Relaxed crystal structures

Rb2TiCl4F2 (C2/m), relaxed in r2SCAN+rVV10:
{"group": "C2/m", "cell": {"a": 9.175, "b": 9.823, "c": 6.676, "beta": 132.93}, "sites": [["Rb", "4g", 0, 0.2151, 0], ["Ti", "2c", 0, 0, 0.5], ["Cl", "4h", 0, 0.2416, 0.5], ["Cl", "4i", 0.2848, 0, 0.9743], ["F", "4i", 0.1531, 0, 0.4148]]}

Rb2TiF6 (P-3m1), relaxed in r2SCAN+rVV10:
{"group": "P-3m1", "cell": {"a": 5.854, "c": 4.69}, "sites": [["Rb", "2d", "1/3", "2/3", 0.7029], ["Ti", "1a", 0, 0, 0], ["F", "6i", 0.1534, 0.8466, 0.2227]]}

Li2TiF6 (P-31m), relaxed in r2SCAN+rVV10:
{"group": "P-31m", "cell": {"a": 4.825, "c": 4.411}, "sites": [["Li", "2d", "1/3", "2/3", 0.5], ["Ti", "1a", 0, 0, 0], ["F", "6k", 0.3169, 0, 0.2466]]}

Cu2TiF6 (P-31m), relaxed in r2SCAN+rVV10:
{"group": "P-31m", "cell": {"a": 5.044, "c": 4.724}, "sites": [["Cu", "2d", "1/3", "2/3", 0.5], ["Ti", "1a", 0, 0, 0], ["F", "6k", 0.3065, 0, 0.2344]]}

Li2TiF6 (I4/mmm), relaxed in r2SCAN+rVV10:
{"group": "I4/mmm", "cell": {"a": 3.841, "c": 16.19}, "sites": [["Ti", "2a", 0, 0, 0], ["F", "4c", 0, 0.5, 0], ["F", "4e", 0, 0, 0.1096], ["Li", "4e", 0, 0, 0.24], ["F", "4d", 0, 0.5, 0.25]]}

NaLiTiF6 (P312), relaxed in r2SCAN+rVV10:
{"group": "P312", "cell": {"a": 5.081, "c": 4.8}, "sites": [["Ti", "1a", 0, 0, 0], ["Li", "1c", "1/3", "2/3", 0], ["Na", "1f", "2/3", "1/3", 0.5], ["F", "6l", 0.2947, 0.3146, 0.2184]]}

Na2TiCl6 (P-31m), relaxed in r2SCAN+rVV10:
{"group": "P-31m", "cell": {"a": 6.462, "c": 5.794}, "sites": [["Na", "2d", "1/3", "2/3", 0.5], ["Ti", "1a", 0, 0, 0], ["Cl", "6k", 0.2997, 0, 0.2295]]}
